Relaxed structures from a DFT study of Si on Hf's site in a stack of amorphous HfO2 between TiN(001) electrodes with 5.2 more O per nm²

They can include metastable forms and reference structures, such as a clean host or a free molecule. Learned potentials proposed many of the starting structures, and made any amorphous part.

A periodic cell (Hf52N65O118SiTi65), relaxed in r2SCAN:
301
Lattice="10.79 0 0 0 10.79 0 0.7237 -0.3621 28.615" pbc="T T T"
Ti 10.039 3.103 0.047
N 2.061 10.186 0.028
Ti 4.306 10.651 0.045
N 3.857 1.886 0.132
N 9.646 5.184 0.086
N 2.968 6.045 0.118
N 7.165 6.854 0.132
Ti 2.442 8.14 0.064
N 8.81 9.333 0.135
N 6.309 0.23 0.213
N 10.419 1.055 0.22
N 7.949 2.703 0.225
N 1.322 3.516 0.193
N 5.505 4.38 0.189
N 0.48 7.694 0.161
N 4.727 8.549 0.186
Ti 6.347 0.24 2.249
N 8.377 0.625 2.225
Ti 10.41 1.005 2.239
N 1.736 1.455 2.185
Ti 3.859 1.884 2.236
N 5.898 2.287 2.227
Ti 7.936 2.688 2.241
N 10.034 3.116 2.199
N 3.408 3.95 2.18
Ti 5.496 4.348 2.237
N 7.563 4.78 2.201
Ti 9.625 5.208 2.25
N 0.908 5.607 2.19
Ti 2.978 6.021 2.23
N 5.069 6.449 2.199
Ti 7.17 6.858 2.247
N 9.208 7.268 2.19
Ti 0.443 7.714 2.225
N 2.562 8.115 2.174
Ti 4.679 8.53 2.213
N 6.738 8.936 2.211
Ti 8.823 9.35 2.231
N 0.067 9.764 2.241
Ti 2.086 10.188 2.217
N 4.224 10.594 2.187
Ti 1.336 3.51 2.252
Ti 1.733 1.446 4.315
N 3.814 1.867 4.349
Ti 10.036 3.108 4.321
Ti 3.402 3.931 4.317
N 5.475 4.352 4.341
Ti 7.556 4.766 4.347
N 9.625 5.192 4.339
Ti 0.906 5.598 4.315
N 2.981 6.016 4.321
N 7.137 6.852 4.327
Ti 9.213 7.275 4.349
N 0.488 7.686 4.332
Ti 2.566 8.109 4.342
N 4.639 8.518 4.332
N 8.793 9.347 4.348
N 2.147 10.177 4.332
Ti 4.218 10.594 4.31
N 6.303 0.214 4.366
Ti 8.381 0.632 4.379
N 10.449 1.04 4.363
Ti 5.895 2.275 4.374
N 7.963 2.697 4.361
N 1.324 3.527 4.356
Ti 5.053 6.436 4.352
Ti 6.714 8.938 4.373
Ti 10.859 9.772 4.365
Ti 5.474 4.304 6.438
Ti 9.647 5.172 6.44
Ti 2.951 5.97 6.415
Ti 7.149 6.848 6.419
Ti 0.479 7.695 6.438
Ti 4.628 8.544 6.441
Ti 6.272 0.22 6.485
N 8.377 0.628 6.516
Ti 10.468 1.056 6.488
N 1.735 1.454 6.483
Ti 3.794 1.855 6.483
N 5.886 2.27 6.513
Ti 7.986 2.684 6.473
N 10.043 3.114 6.474
Ti 1.322 3.501 6.463
N 3.396 3.925 6.477
N 7.554 4.768 6.483
N 0.902 5.593 6.457
N 5.049 6.423 6.456
N 9.206 7.274 6.476
N 2.561 8.096 6.493
N 6.7 8.93 6.526
Ti 8.777 9.371 6.464
N 10.867 9.766 6.495
Ti 2.162 10.203 6.463
N 4.221 10.583 6.463
N 7.115 6.844 8.447
N 10.491 1.068 8.532
N 3.777 1.858 8.525
N 7.958 2.703 8.529
N 5.511 4.314 8.538
N 9.607 5.207 8.513
N 2.957 5.978 8.457
Ti 5.044 6.368 8.524
N 0.495 7.694 8.496
N 2.169 10.174 8.524
N 6.288 0.195 8.591
N 1.339 3.494 8.554
Ti 2.563 8.077 8.598
N 4.596 8.49 8.605
N 8.77 9.356 8.559
Ti 7.586 4.807 8.692
Ti 9.19 7.325 8.692
Ti 6.635 8.892 8.686
Ti 8.4 0.619 8.826
Ti 5.913 2.26 8.807
Ti 0.923 5.599 8.766
Ti 10.907 9.757 8.808
Ti 1.704 1.466 8.918
Ti 10.014 3.124 8.949
Ti 3.371 3.908 8.869
Ti 4.186 10.643 9.026
O 4.965 6.076 10.377
O 0.75 5.523 10.491
O 9.104 7.35 10.498
O 8.66 0.773 10.561
O 5.69 2.383 10.609
O 3.637 3.758 10.647
O 7.607 4.929 10.577
O 2.627 7.872 10.612
O 0.269 9.866 10.553
O 4.113 0.135 10.737
O 9.845 3.405 10.653
O 6.404 8.533 10.657
O 1.774 1.411 10.782
Hf 5.763 4.36 11.278
Hf 9.693 5.4 11.446
Hf 4.686 7.743 11.465
Si 1.691 7.591 11.95
Hf 8.094 8.629 11.887
Hf 3.687 1.962 11.955
Hf 0.843 0.103 12.189
O 11.045 7.002 12.333
O 7.25 10.525 12.329
Hf 8.412 1.415 12.446
O 7.282 2.996 12.544
O 5.508 6.244 12.726
O 1.764 9.065 12.702
O 8.475 6.666 12.802
O 2.896 6.808 12.796
O 9.729 9.322 12.849
O 10.425 1.545 12.99
O 4.866 3.721 13.006
O 4.578 8.964 13.049
O 2.457 3.418 13.088
O 10.234 4.549 13.139
O 2.49 0.789 13.186
O 4.941 1.22 13.573
O 7.093 8.405 13.688
Hf 3.451 5.135 13.928
Hf 6.144 10.199 14.012
Hf 0.663 3.329 14.058
Hf 9.882 7.633 14.063
Hf 6.78 6.403 14.345
O 7.522 1.156 14.448
Hf 6.29 2.904 14.418
Hf 2.981 8.687 14.385
O 7.491 4.548 14.651
O 0.912 7.809 14.94
O 1.696 4.959 14.975
Hf 3.334 1.033 15.19
O 5.011 5.174 15.216
O 4.448 9.961 15.26
O 1.933 10.15 15.308
O 3.322 6.976 15.415
O 8.696 6.556 15.49
O 9.343 8.931 15.512
O 1.731 2.175 15.586
O 10.175 3.361 15.755
O 10.143 0.707 15.861
O 4.8 2.437 15.873
O 6.898 9.982 15.997
O 6.284 7.326 16.119
Hf 8.767 4.61 16.337
Hf 11.054 9.608 16.336
O 7.409 2.791 16.411
Hf 8.245 0.794 16.509
Hf 1.433 6.473 16.513
Hf 4.654 6.417 17.041
Hf 7.954 8.259 17.027
Hf 11.189 2.07 17.138
O 3.578 0.486 17.201
O 10.573 5.517 17.176
Hf 5.138 9.884 17.307
O 0.689 8.046 17.512
O 4.067 8.283 17.553
Hf 5.724 2.796 17.682
O 9.043 9.935 17.748
O 2.814 5.841 17.846
O 0.81 0.127 17.865
O 6.514 0.84 17.9
O 5.828 4.801 17.852
O 9.38 1.736 18.114
O 8.478 4.366 18.318
O 8.25 6.724 18.271
O 6.543 8.874 18.461
O 1.775 2.27 18.621
Hf 2.674 0.46 19.029
Hf 10.015 5.922 19.092
O 4.573 2.076 19.226
O 4.975 6.541 19.344
O 10.734 3.968 19.439
O 4.598 10.263 19.423
Hf 10.113 10.524 19.431
O 6.863 2.9 19.628
Hf 6.925 5.514 19.582
Hf 8.931 2.898 19.843
O 9.727 8.404 19.877
Hf 6.325 0.712 19.977
Hf 2.98 6.141 19.989
O 0.985 6.573 19.976
O 1.347 9.933 19.976
O 2.989 4.142 20.119
O 8.353 0.714 20.327
Hf 5.309 8.396 20.275
O 10.63 1.544 20.476
Hf 1.324 2.986 20.624
O 8.719 5.105 20.617
O 7.195 7.328 20.583
O 3.115 8.047 20.769
O 2.709 1.358 20.856
Hf 4.496 3.08 21.011
Hf 0.828 8.341 21.069
O 6.483 9.808 21.244
O 5.698 4.697 21.317
Hf 8.546 8.478 21.631
O 10.184 9.93 21.583
O 5.575 1.486 21.731
O 8.946 2.917 21.96
O 0.616 4.34 22.03
O 3.024 5.934 22.125
O 9.948 7.155 22.121
O 5.27 7.449 22.159
Hf 9.605 0.996 22.365
O 3.943 10.009 22.42
O 3.036 3.028 22.522
Hf 9.47 4.995 22.657
Hf 2.766 0.824 22.863
O 0.734 1.435 22.983
O 1.443 8.389 23.018
O 8.162 10.334 22.968
Hf 5.875 -0.109 23.135
Hf 3.511 7.87 23.071
Hf 5.915 5.633 23.166
O 7.775 6.031 23.174
Hf 2.04 4.755 23.454
O 4.271 1.196 24.182
O 10.9 5.746 24.19
O 6.454 3.819 24.267
O 6.857 1.183 24.387
O 9.318 3.887 24.413
O 3.958 4.517 24.401
O 9.477 1.18 24.539
O 6.548 9.257 24.474
O 1.892 -0.015 24.559
O 2.424 6.606 24.604
O 4.981 6.811 24.564
O 9.633 8.807 24.569
Hf 11.227 7.72 24.733
O 3.982 9.063 24.708
O 1.25 3.375 24.841
Hf 4.911 2.85 25.105
Hf 8.326 10.169 25.137
Hf 0.647 1.499 25.199
Hf 7.958 2.635 25.271
Hf 10.504 4.626 25.963
Hf 5.562 8.276 25.952
Hf 3.66 5.767 26.077
Hf 2.924 9.922 26.125
O 1.204 8.823 26.345
O 6.248 2.534 26.577
O 10.159 6.663 26.574
O 10.162 -0.28 26.749
O 8.06 0.964 26.743
O 8.481 4.221 26.735
O 7.488 8.787 26.732
O 2.223 1.038 26.752
O 10.617 2.666 26.784
O 4.023 3.765 26.761
O 1.682 5.24 26.76
O 5.661 6.242 26.803
O 3.57 7.782 26.83
O 4.915 10.133 26.804
Ti 11.303 9.524 28.045
Ti 9.086 0.355 28.236
Ti 6.697 1.888 28.248
Ti 9.976 6.855 28.382
Ti 8.258 4.413 28.526
Ti 2.415 1.123 28.599
Ti 4.152 3.549 28.608
Ti 1.651 5.21 28.607
Ti 5.848 6.091 28.6
Ti 7.504 8.582 28.555

A periodic cell (Hf52N65O118SiTi65), relaxed in r2SCAN:
301
Lattice="10.79 0 0 0 10.79 0 0.7237 -0.3621 28.615" pbc="T T T"
Ti 10.048 3.107 0.047
N 2.067 10.189 0.034
Ti 4.311 10.651 0.038
N 3.86 1.888 0.132
N 9.648 5.186 0.084
N 2.972 6.049 0.115
N 7.172 6.857 0.126
Ti 2.452 8.141 0.061
N 8.821 9.343 0.13
N 6.314 0.235 0.209
N 10.429 1.061 0.229
N 7.953 2.702 0.226
N 1.327 3.518 0.195
N 5.51 4.379 0.183
N 0.486 7.695 0.163
N 4.731 8.552 0.178
Ti 6.353 0.245 2.244
N 8.384 0.628 2.229
Ti 10.416 1.008 2.246
N 1.742 1.457 2.192
Ti 3.866 1.887 2.234
N 5.904 2.29 2.226
Ti 7.941 2.691 2.238
N 10.04 3.119 2.201
N 3.414 3.954 2.178
Ti 5.502 4.351 2.232
N 7.568 4.782 2.199
Ti 9.629 5.211 2.248
N 0.913 5.611 2.188
Ti 2.982 6.026 2.225
N 5.075 6.452 2.192
Ti 7.175 6.862 2.24
N 9.214 7.273 2.188
Ti 0.449 7.718 2.223
N 2.566 8.12 2.171
Ti 4.684 8.535 2.211
N 6.746 8.941 2.2
Ti 8.83 9.354 2.227
Ti 2.091 10.192 2.218
N 4.229 10.599 2.182
Ti 1.342 3.514 2.253
N 0.073 9.768 2.259
Ti 1.741 1.454 4.327
N 3.822 1.873 4.345
Ti 10.039 3.11 4.323
Ti 3.41 3.938 4.313
N 5.481 4.356 4.338
Ti 7.56 4.77 4.344
N 9.628 5.195 4.336
Ti 0.907 5.601 4.31
N 2.987 6.02 4.315
Ti 5.063 6.44 4.34
N 7.142 6.858 4.322
Ti 9.21 7.277 4.347
N 0.493 7.686 4.328
Ti 2.575 8.113 4.336
N 4.648 8.523 4.325
Ti 6.721 8.943 4.349
N 8.795 9.351 4.348
N 2.155 10.181 4.327
Ti 4.229 10.6 4.306
N 6.31 0.218 4.368
Ti 8.383 0.634 4.382
N 10.454 1.045 4.365
Ti 5.902 2.28 4.369
N 7.968 2.7 4.364
N 1.329 3.532 4.353
Ti 10.862 9.772 4.396
Ti 5.484 4.309 6.435
Ti 9.643 5.167 6.439
N 0.905 5.598 6.449
Ti 2.961 5.98 6.407
N 5.055 6.428 6.447
Ti 7.148 6.862 6.412
Ti 0.478 7.678 6.434
Ti 4.647 8.555 6.425
Ti 6.281 0.22 6.498
N 8.381 0.63 6.526
Ti 10.462 1.067 6.478
N 1.741 1.461 6.495
Ti 3.813 1.864 6.478
N 5.897 2.275 6.511
Ti 7.986 2.679 6.482
N 10.044 3.116 6.476
Ti 1.325 3.517 6.458
N 3.405 3.933 6.472
N 7.555 4.771 6.481
N 9.206 7.278 6.473
N 2.569 8.099 6.481
N 6.704 8.936 6.509
Ti 8.758 9.375 6.468
N 10.874 9.765 6.534
Ti 2.187 10.207 6.452
N 4.231 10.592 6.457
N 2.962 5.992 8.449
N 7.108 6.853 8.44
N 3.793 1.876 8.512
N 7.97 2.697 8.549
N 1.343 3.507 8.537
N 5.518 4.323 8.531
N 9.599 5.207 8.501
Ti 5.053 6.385 8.527
N 0.494 7.686 8.489
N 2.173 10.183 8.517
N 6.292 0.199 8.611
N 10.497 1.048 8.553
Ti 2.595 8.073 8.573
N 4.595 8.503 8.556
N 8.773 9.357 8.561
Ti 7.582 4.811 8.69
Ti 9.167 7.33 8.683
Ti 10.929 9.736 8.654
Ti 1.696 1.481 8.822
Ti 5.931 2.268 8.838
Ti 0.923 5.603 8.76
Ti 6.599 8.888 8.796
Ti 8.433 0.601 8.864
Ti 3.386 3.918 8.858
Ti 4.175 -0.109 9.047
Ti 10.008 3.139 8.972
O 4.938 6.102 10.358
O 0.716 5.504 10.464
O 9.043 7.358 10.484
O 8.772 0.701 10.606
O 5.712 2.412 10.621
O 3.653 3.776 10.636
O 7.613 4.938 10.57
O 2.561 7.942 10.611
O 6.335 8.54 10.631
O 0.436 9.526 10.635
O 4.068 0.242 10.738
O 1.711 1.455 10.714
O 9.843 3.431 10.67
Hf 5.772 4.424 11.295
Hf 9.695 5.448 11.445
Si 1.185 8.285 11.486
Hf 4.489 7.618 11.625
Hf 7.988 8.6 11.908
Hf 3.697 2.049 11.983
Hf 0.855 0.309 12.131
O 11.044 7.176 12.191
O 7.176 10.524 12.316
Hf 8.378 1.381 12.47
O 7.288 2.982 12.559
O 5.656 6.17 12.661
O 1.712 9.256 12.701
O 8.465 6.681 12.808
O 9.61 9.319 12.842
O 3.112 6.857 12.947
O 10.391 1.631 13.004
O 2.409 3.507 13.041
O 4.85 3.711 13.014
O 4.536 9.078 12.982
O 2.422 0.93 13.179
O 10.286 4.709 13.176
O 4.894 1.219 13.605
O 6.986 8.388 13.698
Hf 3.418 5.161 13.959
Hf 9.898 7.632 14.017
Hf 6.092 10.198 14.015
Hf 0.657 3.402 14.073
Hf 2.938 8.637 14.318
O 7.5 1.146 14.449
Hf 6.29 2.898 14.43
Hf 6.768 6.399 14.391
O 7.484 4.535 14.673
O 0.914 7.801 14.908
O 1.698 4.976 15.03
Hf 3.313 1.012 15.205
O 5.016 5.268 15.201
O 4.424 9.891 15.28
O 1.927 10.161 15.263
O 8.667 6.567 15.488
O 9.35 8.916 15.485
O 1.733 2.199 15.58
O 3.291 7.06 15.558
O 10.131 0.731 15.843
O 10.17 3.394 15.769
O 4.782 2.466 15.875
O 6.897 9.982 15.996
O 6.264 7.36 16.169
Hf 11.053 9.634 16.294
O 7.401 2.779 16.419
Hf 8.755 4.631 16.36
Hf 8.236 0.791 16.509
Hf 1.43 6.512 16.545
Hf 7.966 8.257 17.022
Hf 11.184 2.083 17.131
Hf 4.643 6.432 17.09
O 3.59 0.481 17.198
O 10.547 5.558 17.196
Hf 5.152 9.874 17.311
O 0.717 8.107 17.497
Hf 5.709 2.787 17.682
O 9.056 9.938 17.72
O 0.815 0.14 17.84
O 5.825 4.79 17.837
O 4.125 8.277 17.757
O 6.496 0.831 17.898
O 2.797 5.838 17.881
O 9.381 1.725 18.117
O 8.468 4.348 18.333
O 8.228 6.701 18.259
O 6.586 8.912 18.488
O 1.771 2.273 18.617
Hf 2.674 0.462 19.026
Hf 9.988 5.916 19.113
O 4.557 2.076 19.227
O 10.721 3.961 19.438
O 4.973 6.478 19.382
O 4.597 10.283 19.436
Hf 10.118 10.523 19.407
O 6.853 2.884 19.634
Hf 6.909 5.483 19.59
Hf 8.921 2.881 19.846
O 9.718 8.4 19.849
Hf 6.319 0.694 19.978
Hf 2.962 6.128 20.002
O 0.965 6.57 19.976
O 1.345 9.93 19.955
O 2.978 4.131 20.141
Hf 5.293 8.382 20.218
O 8.349 0.688 20.32
O 10.623 1.535 20.473
Hf 1.31 2.983 20.617
O 8.703 5.083 20.63
O 7.184 7.306 20.57
O 3.096 8.04 20.771
O 2.695 1.357 20.859
Hf 4.487 3.06 21.021
Hf 0.819 8.343 21.059
O 6.46 9.78 21.246
O 5.694 4.669 21.329
Hf 8.526 8.484 21.593
O 10.187 9.921 21.563
O 5.567 1.463 21.737
O 8.936 2.896 21.963
O 0.608 4.33 22.033
O 3.013 5.926 22.136
O 9.914 7.15 22.104
O 5.255 7.437 22.142
Hf 9.599 0.978 22.356
O 3.915 10.005 22.418
O 3.041 3.013 22.547
Hf 9.456 4.991 22.657
Hf 2.752 0.823 22.865
O 0.724 1.422 22.988
O 1.427 8.376 23.011
O 8.164 10.312 22.953
Hf 5.851 -0.138 23.131
Hf 3.503 7.868 23.056
Hf 5.898 5.634 23.156
O 7.76 6.005 23.188
Hf 2.027 4.747 23.459
O 4.26 1.174 24.195
O 10.892 5.743 24.187
O 6.432 3.791 24.256
O 6.857 1.141 24.386
O 9.306 3.881 24.413
O 3.944 4.518 24.407
O 9.465 1.175 24.532
O 6.554 9.228 24.46
O 1.88 -0.027 24.564
O 2.415 6.609 24.609
O 4.972 6.807 24.564
O 9.643 8.816 24.585
Hf 11.227 7.717 24.735
O 3.994 9.065 24.698
O 1.233 3.365 24.844
Hf 4.885 2.842 25.102
Hf 8.313 10.165 25.122
Hf 11.419 1.48 25.202
Hf 7.936 2.624 25.25
Hf 5.566 8.271 25.947
Hf 10.497 4.615 25.957
Hf 3.658 5.771 26.073
Hf 2.931 9.92 26.114
O 1.209 8.822 26.351
O 6.233 2.517 26.567
O 10.158 6.658 26.572
O 10.191 -0.25 26.747
O 8.065 0.968 26.74
O 8.475 4.207 26.732
O 7.49 8.794 26.729
O 2.233 1.036 26.753
O 10.623 2.662 26.792
O 4.019 3.767 26.764
O 1.681 5.238 26.759
O 5.664 6.242 26.799
O 3.572 7.788 26.826
O 4.92 10.133 26.799
Ti 11.317 9.53 28.042
Ti 9.096 0.362 28.227
Ti 6.701 1.888 28.237
Ti 9.98 6.857 28.376
Ti 8.262 4.413 28.52
Ti 2.422 1.128 28.593
Ti 4.157 3.553 28.605
Ti 1.654 5.214 28.602
Ti 5.854 6.096 28.595
Ti 7.507 8.589 28.553

A periodic cell (Hf52N65O118SiTi65), relaxed in r2SCAN:
301
Lattice="10.79 0 0 0 10.79 0 0.7237 -0.3621 28.615" pbc="T T T"
N 2.086 10.205 0.025
Ti 4.33 10.665 0.036
N 3.884 1.904 0.132
Ti 10.07 3.125 0.051
N 9.67 5.204 0.093
N 2.991 6.062 0.119
N 7.193 6.873 0.13
Ti 2.468 8.153 0.065
N 8.841 9.36 0.123
N 6.334 0.249 0.211
N 10.451 1.081 0.226
N 7.976 2.719 0.229
N 1.349 3.535 0.199
N 5.533 4.398 0.188
N 0.507 7.706 0.162
N 4.754 8.567 0.181
Ti 6.376 0.261 2.245
N 8.409 0.647 2.227
Ti 10.443 1.028 2.241
N 1.768 1.477 2.186
Ti 3.889 1.904 2.234
N 5.929 2.308 2.227
Ti 7.967 2.708 2.243
N 10.066 3.139 2.206
N 3.439 3.971 2.182
Ti 5.527 4.369 2.238
N 7.595 4.801 2.203
N 0.938 5.628 2.2
Ti 3.008 6.042 2.23
N 5.101 6.469 2.196
Ti 7.201 6.88 2.245
N 9.238 7.291 2.19
Ti 0.473 7.736 2.226
N 2.592 8.136 2.172
Ti 4.71 8.55 2.211
N 6.77 8.957 2.207
Ti 8.854 9.375 2.227
N 0.097 9.786 2.238
Ti 2.118 10.209 2.216
N 4.256 10.615 2.183
Ti 1.368 3.533 2.258
Ti 9.655 5.23 2.256
Ti 1.767 1.472 4.316
N 3.849 1.891 4.348
Ti 10.07 3.134 4.329
Ti 3.439 3.954 4.316
N 5.51 4.374 4.341
Ti 7.592 4.787 4.349
N 9.66 5.217 4.345
Ti 0.942 5.628 4.332
N 3.018 6.041 4.319
N 7.172 6.874 4.327
N 0.523 7.712 4.33
Ti 2.602 8.133 4.329
N 4.675 8.541 4.328
N 8.827 9.372 4.346
N 2.181 10.201 4.329
Ti 4.253 10.617 4.308
N 6.338 0.237 4.365
Ti 8.414 0.657 4.379
N 10.483 1.065 4.365
Ti 5.93 2.296 4.373
N 7.998 2.721 4.365
N 1.36 3.552 4.361
Ti 5.089 6.458 4.35
Ti 9.245 7.299 4.35
Ti 6.748 8.962 4.369
Ti 10.892 9.797 4.365
Ti 5.516 4.322 6.439
Ti 9.682 5.205 6.444
Ti 2.993 5.997 6.416
N 5.089 6.445 6.45
Ti 7.189 6.868 6.42
Ti 0.52 7.727 6.433
Ti 4.665 8.568 6.434
Ti 6.311 0.245 6.485
N 8.414 0.655 6.515
Ti 10.506 1.085 6.491
N 1.773 1.483 6.478
Ti 3.826 1.881 6.487
N 5.924 2.291 6.51
Ti 8.026 2.71 6.481
N 10.084 3.145 6.486
Ti 1.366 3.527 6.463
N 3.435 3.949 6.476
N 7.596 4.791 6.489
N 0.943 5.625 6.491
N 9.243 7.301 6.479
N 2.6 8.125 6.482
N 6.737 8.952 6.524
Ti 8.806 9.396 6.465
N 10.903 9.795 6.491
Ti 2.201 10.234 6.452
N 4.259 10.609 6.46
N 3 6.003 8.449
N 10.529 1.097 8.532
N 3.811 1.879 8.527
N 8.006 2.732 8.536
N 5.555 4.326 8.527
N 9.674 5.262 8.543
Ti 5.091 6.384 8.51
N 7.157 6.862 8.45
N 0.535 7.733 8.475
N 2.207 10.201 8.521
N 6.329 0.216 8.588
N 1.385 3.555 8.584
Ti 2.618 8.128 8.621
N 4.637 8.515 8.577
N 8.797 9.383 8.555
Ti 7.625 4.816 8.717
Ti 0.989 5.676 8.724
Ti 9.222 7.341 8.699
Ti 6.673 8.915 8.69
Ti 8.443 0.66 8.844
Ti 5.947 2.281 8.813
Ti 10.932 9.778 8.764
Ti 10.097 3.181 8.924
Ti 3.398 3.925 8.885
Ti 1.743 1.462 8.968
Ti 4.233 10.66 9.011
O 5 6.051 10.35
O 9.151 7.377 10.514
O 11.045 9.868 10.512
O 8.666 0.805 10.582
O 5.717 2.386 10.601
O 10.045 3.536 10.612
O 7.637 4.907 10.595
O 0.97 5.977 10.594
O 2.697 7.875 10.565
O 6.396 8.505 10.648
O 4.161 0.12 10.727
O 3.65 3.747 10.659
O 1.798 1.362 10.792
Hf 5.766 4.355 11.3
Hf 9.718 5.438 11.498
Hf 4.645 7.691 11.452
Si 1.589 7.216 11.742
Hf 8.054 8.59 11.886
Hf 3.673 1.885 11.954
Hf 0.81 -0.109 12.232
O 7.207 10.463 12.33
Hf 8.415 1.307 12.506
O 7.303 2.898 12.572
O 2.871 6.56 12.625
O 10.972 6.863 12.551
O 1.7 8.808 12.585
O 5.53 6.187 12.694
O 8.426 6.616 12.79
O 9.723 9.326 12.829
O 10.442 1.44 13.002
O 4.859 3.669 13.009
O 2.439 3.272 13.113
O 10.161 4.417 13.12
O 4.551 8.854 13.067
O 2.51 0.603 13.155
O 4.923 1.163 13.568
O 7.111 8.361 13.719
Hf 3.388 5.041 13.917
Hf 0.601 3.213 14.036
Hf 6.089 10.124 14.027
Hf 9.786 7.616 14.098
Hf 2.855 8.637 14.303
Hf 6.271 2.822 14.408
Hf 6.718 6.351 14.355
O 7.487 1.065 14.473
O 7.429 4.502 14.649
O 1.634 4.881 14.952
O 0.816 7.797 14.986
Hf 3.29 0.969 15.169
O 4.952 5.177 15.207
O 4.372 9.913 15.237
O 3.227 6.939 15.35
O 1.847 10.089 15.282
O 8.645 6.505 15.496
O 9.261 8.929 15.543
O 1.675 2.094 15.567
O 10.116 3.272 15.723
O 10.095 0.638 15.88
O 4.753 2.397 15.858
O 6.819 9.936 16.014
O 6.23 7.294 16.128
Hf 8.728 4.54 16.317
O 7.365 2.741 16.402
Hf 10.996 9.538 16.37
Hf 8.196 0.737 16.528
Hf 1.369 6.408 16.477
Hf 4.585 6.385 17.013
Hf 7.886 8.233 17.044
Hf 11.144 2.01 17.122
O 10.531 5.417 17.143
O 3.512 0.446 17.189
Hf 5.061 9.842 17.298
O 0.534 7.924 17.54
O 3.984 8.246 17.519
Hf 5.675 2.77 17.669
O 5.767 4.776 17.845
O 2.749 5.819 17.831
O 8.972 9.907 17.785
O 0.768 0.074 17.875
O 6.461 0.81 17.901
O 9.34 1.713 18.116
O 8.422 4.348 18.3
O 8.215 6.714 18.285
O 6.469 8.84 18.464
O 1.726 2.244 18.605
Hf 2.633 0.439 19.035
Hf 9.995 5.92 19.049
O 4.527 2.051 19.216
O 4.927 6.529 19.335
O 10.692 3.963 19.434
O 4.545 10.236 19.419
Hf 10.067 10.511 19.448
O 6.816 2.88 19.625
Hf 6.891 5.507 19.57
Hf 8.889 2.892 19.838
O 9.682 8.398 19.895
Hf 6.283 0.693 19.973
Hf 2.938 6.132 19.983
O 0.94 6.558 19.997
O 1.311 9.916 19.99
O 2.956 4.132 20.112
O 8.311 0.708 20.332
Hf 5.268 8.378 20.28
O 10.591 1.539 20.478
Hf 1.285 2.985 20.6
O 8.695 5.107 20.597
O 7.152 7.314 20.584
O 3.081 8.033 20.774
O 2.664 1.357 20.853
Hf 4.47 3.07 20.999
Hf 0.785 8.329 21.084
O 6.446 9.795 21.248
O 5.671 4.687 21.311
Hf 8.502 8.47 21.632
O 10.149 9.927 21.591
O 5.534 1.47 21.73
O 8.914 2.92 21.955
O 0.598 4.325 22.03
O 3.001 5.924 22.122
O 9.911 7.159 22.142
O 5.239 7.439 22.165
Hf 9.578 0.999 22.365
O 3.905 10.007 22.416
O 3.033 3.019 22.528
Hf 9.451 5.002 22.642
Hf 2.738 0.829 22.86
O 0.708 1.418 22.994
O 1.418 8.384 23.025
O 8.136 10.341 22.968
Hf 5.837 -0.116 23.143
Hf 3.484 7.867 23.073
Hf 5.888 5.624 23.158
O 7.747 6.022 23.165
Hf 2.025 4.744 23.452
O 4.247 1.183 24.192
O 10.898 5.747 24.183
O 6.436 3.81 24.261
O 6.828 1.177 24.398
O 9.301 3.901 24.407
O 3.947 4.512 24.4
O 9.452 1.194 24.536
O 6.55 9.242 24.463
O 1.88 -0.022 24.566
O 2.419 6.611 24.607
O 4.975 6.805 24.57
O 9.636 8.83 24.591
Hf 11.217 7.722 24.748
O 3.998 9.07 24.699
O 1.23 3.365 24.839
Hf 4.898 2.84 25.105
Hf 8.307 10.18 25.127
Hf 11.416 1.477 25.211
Hf 7.942 2.645 25.258
Hf 10.506 4.623 25.95
Hf 5.571 8.276 25.95
Hf 3.672 5.774 26.07
Hf 2.939 9.932 26.117
O 1.216 8.832 26.354
O 6.248 2.542 26.577
O 10.175 6.667 26.57
O 10.216 -0.217 26.741
O 8.072 0.98 26.742
O 2.251 1.051 26.75
O 8.493 4.22 26.736
O 7.499 8.804 26.726
O 10.637 2.677 26.796
O 4.035 3.778 26.763
O 1.694 5.243 26.759
O 5.68 6.251 26.802
O 3.585 7.793 26.826
O 4.933 10.143 26.797
Ti 11.337 9.55 28.047
Ti 9.118 0.385 28.226
Ti 6.718 1.904 28.245
Ti 10.003 6.871 28.379
Ti 8.284 4.427 28.528
Ti 7.529 8.606 28.549
Ti 2.444 1.143 28.593
Ti 4.178 3.571 28.61
Ti 1.674 5.229 28.598
Ti 5.878 6.11 28.596
